Relaxed surfaces of BaAl4 (I4/mmm)

Miller indices refer to the conventional cell with roughly a = 4.5 Å, c = 11.2 Å. A slab's termination, or an adsorbate's site, needn't be the most stable one. Unless it was free, the lattice is the bulk crystal's, which may come from another functional.

A (112) slab (24 Al and 6 Ba atoms), relaxed in PBEsol:
30
Lattice="6.3903 0 0 0 6.46 0 0 0 30.9995" pbc="T T F"
Al 0 3.318 8.082
Ba 3.195 4.672 8.385
Al 1.795 1.456 8.622
Al 4.595 1.456 8.622
Al 0 5.924 8.908
Al 3.195 2.126 10.798
Al 1.518 0.056 11.185
Al 4.872 0.056 11.185
Ba 0 3.32 11.417
Al 3.195 4.528 11.909
Al 0 0.515 13.433
Al 1.65 4.954 14.105
Al 4.74 4.954 14.105
Ba 3.195 1.716 14.154
Al 0 2.887 14.716
Al 3.195 5.43 16.283
Ba 0 0.142 16.845
Al 1.545 3.364 16.894
Al 4.846 3.364 16.894
Al 3.195 1.343 17.567
Al 0 3.79 19.09
Ba 3.195 4.997 19.583
Al 1.677 1.801 19.814
Al 4.713 1.801 19.814
Al 0 6.192 20.201
Al 3.195 2.394 22.091
Al 1.4 0.402 22.377
Al 4.99 0.402 22.377
Ba 0 3.646 22.614
Al 3.195 4.999 22.918

A (110) slab (40 Al and 10 Ba atoms), relaxed in PBEsol:
50
Lattice="6.3903 0 0 0 11.229 0 0 0 31.7757" pbc="T T F"
Ba 3.195 5.615 7.985
Al 0 4.284 8.305
Al 0 6.945 8.305
Al 1.821 2.862 9.58
Al 4.569 2.862 9.58
Al 1.821 8.367 9.58
Al 4.569 8.367 9.58
Al 0 1.337 10.771
Al 0 9.892 10.771
Ba 3.195 0 10.957
Al 3.195 4.324 11.33
Ba 0 5.615 11.347
Al 3.195 6.905 11.33
Al 1.477 2.77 12.638
Al 4.914 2.77 12.638
Al 1.477 8.459 12.638
Al 4.914 8.459 12.638
Al 3.195 1.34 14.128
Al 3.195 9.889 14.128
Ba 0 0 14.187
Al 0 4.273 14.417
Ba 3.195 5.615 14.44
Al 0 6.956 14.417
Al 1.69 2.807 15.888
Al 4.701 2.807 15.888
Al 1.69 8.422 15.888
Al 4.701 8.422 15.888
Ba 3.195 0 17.336
Al 0 1.342 17.359
Al 0 9.887 17.359
Al 3.195 4.274 17.648
Ba 0 5.615 17.588
Al 3.195 6.955 17.648
Al 1.477 2.844 19.138
Al 4.914 2.844 19.138
Al 1.477 8.385 19.138
Al 4.914 8.385 19.138
Ba 0 0 20.429
Al 3.195 1.29 20.445
Al 3.195 9.939 20.445
Ba 3.195 5.615 20.819
Al 0 4.277 21.005
Al 0 6.952 21.005
Al 1.821 2.753 22.195
Al 4.569 2.753 22.195
Al 1.821 8.476 22.195
Al 4.569 8.476 22.195
Al 0 1.33 23.471
Al 0 9.899 23.471
Ba 3.195 0 23.791

A (100) slab (24 Al and 6 Ba atoms), relaxed in PBEsol:
30
Lattice="4.5186 0 0 0 11.229 0 0 0 27.0966" pbc="T T F"
Ba 0 0 7.811
Al 0 4.268 7.837
Al 0 6.961 7.837
Al 2.259 2.868 8.003
Al 2.259 8.361 8.003
Al 2.259 1.318 10.131
Al 0 2.847 10.144
Al 0 8.382 10.144
Al 2.259 9.911 10.131
Ba 2.259 5.615 10.184
Ba 0 0 12.409
Al 2.259 2.801 12.419
Al 0 4.284 12.424
Al 0 6.945 12.424
Al 2.259 8.428 12.419
Al 2.259 1.33 14.673
Al 0 2.814 14.678
Ba 2.259 5.615 14.688
Al 0 8.416 14.678
Al 2.259 9.899 14.673
Ba 0 0 16.913
Al 2.259 2.767 16.953
Al 0 4.296 16.966
Al 0 6.933 16.966
Al 2.259 8.462 16.953
Al 0 2.746 19.093
Al 0 8.483 19.093
Al 2.259 1.346 19.259
Ba 2.259 5.615 19.285
Al 2.259 9.883 19.259

A (101) slab (32 Al and 8 Ba atoms), relaxed in PBEsol:
40
Lattice="6.46 0 0 3.1607 8.4665 0 0 0 32.5678" pbc="T T F"
Ba 3.214 8.448 7.991
Al 3.211 1.251 9.073
Al 4.727 5.453 9.127
Al 5.238 2.889 9.431
Al 6.733 7.129 9.443
Al 1.099 2.067 10.371
Al 2.57 6.185 10.363
Al 3.211 3.629 11.057
Al 4.724 7.863 11.079
Ba 4.879 0.597 12.126
Ba 6.451 4.814 12.133
Al 1.63 1.812 13.065
Al 3.199 6.032 13.054
Al 3.694 3.448 13.705
Al 5.253 7.684 13.707
Al 7.609 6.806 14.637
Al 6.039 2.568 14.652
Al 1.636 4.219 15.268
Al 3.206 8.443 15.285
Ba 3.296 1.183 16.279
Ba 4.883 5.41 16.289
Al 6.543 2.374 17.3
Al 8.134 6.616 17.283
Al 2.14 4.025 17.916
Al 3.731 8.254 17.931
Al 4.485 3.146 18.862
Al 6.087 7.375 18.861
Al 4.98 0.561 19.514
Al 6.549 4.781 19.503
Ba 1.728 1.779 20.435
Ba 3.3 5.996 20.442
Al 4.968 2.964 21.511
Al 6.615 7.197 21.489
Al 5.609 0.408 22.205
Al 7.08 4.526 22.197
Al 2.941 3.704 23.137
Al 4.606 7.93 23.125
Al 3.452 1.14 23.441
Al 4.968 5.342 23.495
Ba 8.125 6.611 24.577
